Relaxed surfaces of BaSe6Sc8As4 (P2/m)

Miller indices refer to the conventional cell with roughly a = 6.7 Å, b = 3.9 Å, c = 17.2 Å, beta = 97.5°. A slab's termination, or an adsorbate's site, needn't be the most stable one. Unless it was free, the lattice is the bulk crystal's, which may come from another functional.

A (001) slab with Sc2Se4 beyond the crystal's formula (As8Ba2Sc18Se16), relaxed in r2SCAN:
44
Lattice="6.6948 0 0 0 7.8279 0 0 0 36.224" pbc="T T F"
Sc 3.368 1.957 8.589
Se 4.51 3.922 9.548
Se 4.51 7.82 9.548
Se 1.106 1.957 9.554
Se 1.135 5.871 9.625
Sc 5.592 1.957 11.237
Sc 2.206 3.999 11.165
Sc 5.686 5.871 11.153
Sc 2.206 7.743 11.165
As 0.005 0.004 12.726
As 3.349 1.957 12.706
As 0.005 3.91 12.726
As 3.394 5.871 12.707
Sc 4.445 0.008 14.304
Sc 1.156 1.957 14.333
Sc 4.445 3.906 14.304
Sc 1.154 5.871 14.341
Se 5.564 1.957 15.835
Se 2.254 3.916 15.82
Se 5.569 5.871 15.823
Se 2.254 7.826 15.82
Ba 0 0 18.112
Ba 0 3.914 18.112
Se 4.441 0.002 20.404
Se 1.126 1.957 20.401
Se 4.441 3.912 20.404
Se 1.131 5.871 20.389
Sc 5.541 1.957 21.883
Sc 2.249 3.921 21.92
Sc 5.539 5.871 21.891
Sc 2.249 7.82 21.92
As 3.301 1.957 23.517
As 6.689 3.918 23.498
As 3.345 5.871 23.518
As 6.689 7.824 23.498
Sc 1.103 5.871 24.988
Sc 4.489 0.085 25.059
Sc 1.009 1.957 25.071
Sc 4.489 3.829 25.059
Se 5.56 1.957 26.599
Se 2.185 0.008 26.676
Se 2.185 3.906 26.676
Se 5.589 5.871 26.67
Sc 3.326 5.871 27.635
